Relaxed structures from a DFT study of these cases:
- an O vacancy with added N near the interface of amorphous HfO2 on amorphous InGaZn4O7
- an O vacancy near the interface of amorphous HfO2 on amorphous InGaZn4O7

They can include metastable forms and reference structures, such as a clean host or a free molecule. Learned potentials proposed many of the starting structures, and made any amorphous part.

A periodic cell (Ga11Hf40In11NO156Zn44, charge -1), relaxed in HSE06:
263
Lattice="11 0 0 0 11 0 0 0 26.5684" pbc="T T T"
O 4.386 8.613 0.13
O 10.945 7.106 0.55
O 2.943 6.478 0.659
In 1.464 2.505 0.849
O 6.775 8.954 0.903
O 9.714 9.489 0.878
Zn 7.345 7.088 1.103
Zn 0.16 10.776 1.054
O 6.168 5.534 1.322
Zn 5.913 1.777 1.403
Zn 2.86 8.366 1.44
O 1.287 4.467 1.463
O 1.86 9.96 1.511
O 5.163 10.966 1.509
In 7.984 10.493 1.567
O 10.871 1.573 2.026
Zn 4.423 6.03 1.965
Zn 3.324 0.066 2.157
Zn 10.171 7.912 2.179
O 7.828 1.413 2.299
O 2.63 1.868 2.47
Zn 5.539 9.141 2.488
O 5.419 3.201 2.59
O 8.901 4.104 2.694
Zn 6.921 4.358 2.706
Ga 9.309 2.344 2.774
O 8.436 7.227 2.78
O 4.236 7.805 2.874
Zn 1.486 5.167 3.204
O 3.468 5.414 3.608
O 7.054 9.94 3.565
Zn 0.996 1.845 3.723
In 3.751 3.206 3.729
O 0.125 6.495 3.658
O 10.272 9.162 3.914
O 3.99 10.585 4.008
In 9.053 5.692 4.126
Zn 5.791 0.229 4.377
O 1.743 3.528 4.432
Zn 8.226 8.662 4.422
O 9.976 1.869 4.507
O 7.1 4.872 4.624
Ga 3.632 7.042 4.6
O 2.196 8.344 4.577
Zn 10.16 10.93 4.74
Ga 0.411 7.941 4.77
O 5.023 2.077 5.042
O 1.286 0.303 5.102
Ga 2.743 10.024 5.163
Zn 6.378 3.361 5.504
O 8.301 7.183 5.663
O 5.07 7.385 5.687
Zn 1.065 4.684 5.912
O 10.063 4.956 5.856
Zn 9.586 3.061 6.104
Zn 6.543 6.143 6.091
O 8.931 10.402 6.128
O 2.401 6.085 6.266
O 6.036 10.85 6.357
O 0.101 7.926 6.571
Ga 1.205 1.349 6.659
O 7.791 2.415 6.725
Zn 5.384 8.987 6.734
Zn 4.697 1.296 6.776
Ga 7.708 0.502 6.938
O 0.487 2.997 6.924
O 5.376 4.515 6.895
O 3.309 9.496 6.865
In 9.485 6.573 7.325
O 2.871 1.128 7.406
Zn 10.232 9.566 7.402
Zn 3.724 5.301 7.499
Zn 2.002 7.658 7.559
O 0.13 0.312 7.727
O 7.662 5.511 7.968
O 6.389 8.326 8.309
In 6.591 3.658 8.433
O 5.274 2.015 8.496
Ga 2.69 10.455 8.464
O 7.716 0.262 8.739
Zn 0.669 3.893 8.728
O 10.691 5.567 8.731
O 3.507 6.895 8.849
O 9.429 8.379 8.76
O 1.46 9.103 8.823
O 2.637 4.147 8.896
Zn 3.353 2.352 9.222
Zn 4.675 8.357 9.41
Ga 0.284 0.918 9.47
O 4.241 10.244 9.521
In 6.777 6.454 9.583
Zn 5.762 0.539 9.655
O 2.085 0.753 9.848
O 10.745 2.595 9.83
In 7.747 9.347 9.787
O 5.377 4.906 10.016
Zn 8.287 1.362 10.423
O 7.39 3.133 10.399
In 10.99 8.963 10.355
O 10.116 10.887 10.38
In 3.321 5.508 10.459
Ga 10.296 5.943 10.462
O 6.109 7.995 10.794
O 8.446 6.13 10.871
O 4.115 2.09 11.024
O 0.567 7.114 11.062
O 6.977 10.975 11.091
Zn 5.583 3.357 11.37
O 8.968 8.862 11.488
In 3.358 10.949 11.546
Zn 8.435 4.286 11.64
O 10.429 4.579 11.718
Zn 10.774 2.653 11.79
O 1.524 9.805 11.914
O 2.311 4.59 12.075
O 3.738 6.886 12.064
Zn 2.118 7.992 12.189
Zn 9.392 10.633 12.241
O 9.086 1.627 12.292
Zn 2.772 2.671 12.427
Ga 5.186 8.012 12.47
Zn 8.29 7.407 12.552
N 4.649 9.766 12.672
Zn 6.309 10.764 12.936
O 1.003 1.875 13.012
Zn 0.567 5.481 13.072
O 5.14 4.032 13.165
O 6.51 7.066 13.395
O 3.628 1.087 13.469
O 8.169 4.121 13.562
Zn 3.483 5.152 13.625
Zn 1.036 10.909 13.711
O 6.522 1.623 13.773
Ga 8.244 2.286 13.847
O 1.403 7.152 13.775
O 9.546 6.692 13.885
O 10.195 10.01 13.884
Zn 6.475 5.123 13.961
Zn 10.751 8.156 14.322
O 7.195 9.586 14.303
O 2.948 3.295 14.475
Zn 4.061 10.25 14.532
Hf 4.79 2.247 14.68
O 10.925 4.311 14.654
O 4.497 8.175 14.922
O 2.159 9.764 14.924
Hf 1.139 2.739 15.002
O 9.269 1.555 15.183
Hf 9.267 5.295 15.355
Hf 8.736 10.353 15.383
O 3.081 5.79 15.461
Hf 2.562 7.746 15.452
Hf 6.491 7.879 15.511
O 0.958 0.912 15.64
O 7.251 5.928 15.597
O 4.764 0.699 16.014
O 5.11 3.796 16.047
O 8.477 8.368 16.131
O 0.611 7.963 16.16
O 8.189 3.805 16.254
O 7.531 0.481 16.569
O 10.239 10.033 16.635
O 1.807 3.348 16.855
Hf 1.291 10.305 16.881
Hf 3.385 4.644 17.104
O 5.395 6.541 17.07
O 5.905 9.102 17.052
Hf 8.723 2.097 17.218
O 9.799 6.045 17.152
O 2.854 8.774 17.247
Hf 6.574 4.736 17.375
Hf 10.067 8.062 17.456
Hf 5.835 0.074 17.661
O 1.925 0.714 18.11
O 10.231 3.525 18.073
Hf 4.473 7.938 18.175
O 10.121 1.053 18.315
O 7.232 2.854 18.334
O 2.969 6.211 18.338
Hf 0.891 2.318 18.528
O 4.867 4.245 18.506
O 0.289 9.409 18.658
O 7.665 5.824 18.778
O 8.734 8.661 18.938
O 7.466 0.264 19.031
O 4.708 9.887 18.966
O 5.079 1.484 19.227
Hf 9.534 5.098 19.201
O 2.295 3.78 19.271
O 0.311 6.867 19.373
Hf 9.342 10.605 19.569
O 5.607 7.429 19.84
Hf 4.169 3.22 20.091
Hf 1.848 5.673 20.088
Hf 7.182 1.968 20.306
Hf 7.64 7.663 20.285
O 8.626 3.621 20.387
Hf 1.043 8.75 20.368
O 0.601 1.986 20.535
O 2.378 10.293 20.575
Hf 4.336 10.957 20.562
O 10.92 4.667 20.742
O 2.734 7.562 20.655
O 8.955 1.107 20.859
O 8.975 6.397 20.941
O 5.882 3.394 21.12
O 10.857 10.324 21.063
O 3.311 1.648 21.188
O 3.575 5.003 21.202
O 8.331 9.503 21.305
O 6.139 0.504 21.442
Hf 9.983 2.719 21.577
Hf 4.673 7.365 21.672
Hf 1.561 0.698 21.835
O 4.701 9.426 21.897
O 10.941 7.976 22.078
O 6.696 7.961 22.158
O 1.391 5.928 22.325
Hf 10.22 5.875 22.456
O 7.847 2.52 22.687
O 5.732 5.87 22.663
Hf 6.588 10.016 22.704
Hf 9.863 9.847 22.846
O 10.829 1.145 22.954
O 1.738 3.264 22.988
Hf 6.532 4.053 22.969
O 1.626 9.717 23.015
Hf 2.958 4.688 23.147
O 10.293 3.926 23.201
O 8.267 5.474 23.436
O 3.553 7.257 23.37
Hf 1.526 7.705 23.458
O 4.614 3.476 23.639
O 8.266 10.867 23.573
O 2.344 0.99 23.785
O 8.82 8.255 23.794
Hf 7.098 7.06 24.094
O 5.717 0.59 24.246
Hf 0.534 2.463 24.487
O 10.959 6.713 24.484
O 6.048 8.88 24.498
Hf 7.748 1.498 24.648
O 10.772 9.653 24.737
Hf 4.047 1.875 24.851
Zn 9.128 4.128 24.888
O 2.461 5.662 24.877
O 7.167 3.567 24.97
Hf 1.827 10.425 24.994
O 9.531 2.092 25.111
O 5.586 6.118 25.268
O 2.142 8.407 25.277
Hf 3.896 7.158 25.474
O 2.385 2.889 25.603
Hf 9.843 8.082 25.639
O 10.978 4.1 25.738
O 3.654 0.013 25.752
O 8.188 6.976 25.908
O 0.807 0.869 26.053
Hf 5.553 10.176 26.053
O 7.271 0.386 26.322
Zn 5.893 4.394 26.259
O 5.091 2.598 26.375
Hf 1.082 5.633 26.398

A periodic cell (Ga11Hf40In11O157Zn44), relaxed in r2SCAN:
263
Lattice="11 0 0 0 11 0 0 0 26.5684" pbc="T T T"
O 4.381 8.601 0.141
O 10.917 7.106 0.556
O 2.931 6.476 0.674
In 1.462 2.502 0.848
O 6.762 8.958 0.917
O 9.707 9.489 0.867
Zn 7.325 7.096 1.111
Zn 0.156 10.768 1.054
O 6.164 5.534 1.315
Zn 5.896 1.777 1.433
O 1.288 4.463 1.487
Zn 2.854 8.356 1.471
O 1.849 9.947 1.52
O 5.161 10.963 1.525
In 7.981 10.498 1.589
O 10.853 1.556 2.022
Zn 4.416 6.001 1.97
Zn 3.321 0.044 2.159
Zn 10.15 7.922 2.182
O 7.791 1.425 2.317
O 2.622 1.843 2.471
Zn 5.53 9.126 2.513
O 5.403 3.221 2.593
O 8.903 4.107 2.659
Zn 6.927 4.35 2.688
Ga 9.294 2.341 2.776
O 8.411 7.235 2.777
O 4.237 7.781 2.881
Zn 1.465 5.156 3.233
O 3.447 5.393 3.604
O 0.106 6.493 3.642
O 7.046 9.937 3.584
Zn 0.978 1.811 3.714
In 3.732 3.191 3.739
O 10.241 9.159 3.913
O 3.993 10.556 4.009
In 9.048 5.687 4.112
Zn 5.791 0.222 4.38
O 1.715 3.496 4.439
O 9.944 1.851 4.516
O 2.182 8.332 4.549
Zn 8.199 8.661 4.453
O 7.105 4.843 4.616
Ga 3.606 7.015 4.606
Ga 0.395 7.94 4.758
Zn 10.118 10.916 4.75
O 5.025 2.03 5.031
O 1.26 0.272 5.081
Ga 2.73 10.006 5.155
Zn 6.373 3.325 5.458
O 8.28 7.169 5.661
O 5.051 7.343 5.7
Zn 1.043 4.662 5.913
O 10.049 4.934 5.853
Zn 9.55 3.044 6.106
Zn 6.538 6.109 6.081
O 2.383 6.069 6.229
O 8.899 10.357 6.151
O 6.009 10.819 6.382
Ga 1.175 1.329 6.631
O 0.098 7.908 6.565
O 7.764 2.378 6.747
Zn 5.374 8.957 6.705
Zn 4.673 1.273 6.768
O 5.356 4.464 6.847
O 0.45 2.971 6.91
O 3.284 9.455 6.866
Ga 7.684 0.461 6.971
In 9.477 6.553 7.322
O 2.846 1.097 7.382
Zn 3.723 5.274 7.427
Zn 10.229 9.526 7.417
Zn 1.976 7.636 7.538
O 0.098 0.281 7.699
O 7.649 5.468 7.926
O 6.368 8.306 8.295
In 6.577 3.608 8.4
Ga 2.643 10.427 8.439
O 5.213 1.984 8.512
Zn 0.633 3.857 8.701
O 10.713 5.556 8.719
O 7.647 0.235 8.795
O 2.609 4.097 8.818
O 3.485 6.875 8.791
O 9.415 8.336 8.766
O 1.429 9.069 8.825
Zn 3.301 2.312 9.196
Ga 0.209 0.891 9.444
Zn 4.639 8.336 9.363
In 6.763 6.415 9.543
Zn 5.72 0.502 9.635
O 4.18 10.22 9.557
O 2.026 0.742 9.813
O 10.696 2.577 9.803
In 7.735 9.309 9.798
O 5.348 4.855 9.949
O 7.364 3.089 10.402
In 3.24 5.459 10.363
In 0.001 8.915 10.403
O 10.05 10.842 10.354
Zn 8.204 1.307 10.504
Ga 10.306 5.911 10.458
O 6.083 7.973 10.764
O 8.435 6.106 10.854
O 4.054 2.032 11.058
O 0.582 7.057 11.117
O 6.796 10.942 11.172
Zn 5.569 3.347 11.326
O 8.938 8.842 11.5
In 3.281 10.931 11.492
Zn 8.427 4.249 11.616
O 10.415 4.535 11.708
Zn 10.793 2.623 11.758
O 1.461 9.808 11.922
O 2.224 4.514 11.988
O 3.794 6.609 12.054
Zn 9.388 10.61 12.24
O 9.11 1.595 12.309
Zn 2.704 2.662 12.306
Zn 2.294 8.049 12.342
Ga 5.205 7.76 12.385
O 4.078 9.195 12.41
Zn 8.349 7.353 12.554
O 1.053 1.741 12.913
Zn 0.607 5.489 13.021
Zn 6.258 10.95 13.044
O 5.184 3.987 13.114
O 4.311 0.566 13.43
Zn 3.537 5.113 13.425
O 6.549 7.036 13.393
O 8.245 4.151 13.551
Zn 0.986 10.79 13.71
O 1.479 7.099 13.804
O 6.698 1.713 13.914
Ga 8.412 2.337 13.921
O 9.608 6.701 13.884
O 10.158 9.951 13.872
Zn 6.495 5.044 13.991
O 3.022 2.903 14.288
Zn 10.867 8.138 14.318
O 7.092 9.653 14.254
Zn 3.936 9.924 14.405
O 10.974 4.255 14.593
Hf 4.916 2.248 14.724
Hf 1.158 2.64 14.944
O 4.453 8.095 14.924
O 2.083 9.571 14.911
O 9.461 1.587 15.232
O 3.087 5.561 15.216
Hf 9.331 5.266 15.31
Hf 8.726 10.338 15.361
O 1.069 0.805 15.538
O 7.321 5.917 15.539
Hf 6.503 7.863 15.483
Hf 2.548 7.507 15.667
O 5.182 3.906 15.966
O 8.435 8.398 16.1
O 4.779 1.022 16.248
O 8.222 3.781 16.22
O 0.604 7.824 16.208
O 7.569 0.534 16.513
O 10.263 9.99 16.585
O 1.833 3.295 16.758
O 5.877 9.246 16.929
Hf 1.333 10.293 16.892
Hf 3.399 4.621 16.975
O 9.739 6.037 17.136
O 5.637 6.695 17.059
O 2.912 8.985 17.247
Hf 8.74 2.107 17.254
Hf 6.634 4.803 17.348
Hf 10.032 8.055 17.44
O 3.034 6.496 17.593
Hf 5.878 0.184 17.666
O 1.925 0.75 18.1
O 10.242 3.553 18.119
Hf 4.559 8.084 18.07
O 10.184 1.049 18.292
O 7.252 2.958 18.346
O 4.845 4.378 18.45
Hf 0.904 2.356 18.526
O 0.288 9.367 18.659
O 7.681 5.882 18.817
O 8.703 8.703 18.917
O 7.546 0.404 18.979
O 4.814 9.963 18.987
O 2.272 3.949 19.192
Hf 9.552 5.155 19.212
O 5.126 1.575 19.255
O 0.263 6.75 19.321
Hf 9.361 10.636 19.572
O 5.561 7.463 19.801
Hf 4.184 3.306 20.051
Hf 7.199 2.043 20.327
Hf 1.672 5.609 20.303
Hf 7.615 7.67 20.259
O 8.624 3.669 20.428
Hf 1.079 8.788 20.37
O 0.611 2.045 20.531
Hf 4.355 0.027 20.56
O 2.691 7.488 20.58
O 2.396 10.319 20.566
O 10.882 4.674 20.834
O 8.978 1.141 20.866
O 8.96 6.441 20.979
O 3.292 1.727 21.13
O 5.868 3.468 21.112
O 10.876 10.357 21.059
O 3.523 4.989 21.242
O 8.327 9.532 21.29
O 6.159 0.538 21.437
Hf 9.983 2.757 21.609
Hf 4.647 7.379 21.646
Hf 1.568 0.745 21.832
O 4.683 9.454 21.875
O 10.963 7.976 22.049
O 6.674 7.978 22.136
O 1.358 5.902 22.391
O 5.703 5.887 22.64
Hf 10.114 5.933 22.571
O 7.813 2.527 22.685
Hf 6.576 10.029 22.687
Hf 9.86 9.844 22.826
O 10.833 1.156 22.959
O 1.699 3.242 22.961
Hf 6.516 4.071 22.991
O 1.634 9.711 23.004
Hf 2.946 4.645 23.195
O 10.253 3.95 23.261
O 3.534 7.285 23.362
O 8.212 5.465 23.461
Hf 1.514 7.711 23.479
O 8.263 10.846 23.583
O 4.612 3.464 23.654
O 8.852 8.182 23.731
O 2.379 0.981 23.767
Hf 7.057 7.079 24.083
O 5.705 0.591 24.243
Hf 0.512 2.465 24.504
O 10.936 6.708 24.507
O 6.048 8.891 24.497
Hf 7.734 1.482 24.658
O 10.757 9.648 24.72
Hf 4.055 1.858 24.868
O 2.438 5.666 24.89
O 7.165 3.558 25.001
Zn 9.107 4.098 24.961
Hf 1.825 10.426 24.986
O 9.523 2.064 25.125
O 5.564 6.097 25.249
O 2.123 8.411 25.298
Hf 3.88 7.153 25.483
O 2.377 2.905 25.578
Hf 9.821 8.091 25.649
O 3.642 0.006 25.777
O 10.959 4.087 25.781
O 8.146 7.018 25.899
O 0.806 0.867 26.046
Hf 5.545 10.168 26.071
O 7.266 0.377 26.326
Zn 5.885 4.385 26.278
O 5.08 2.591 26.4
Hf 1.069 5.634 26.431
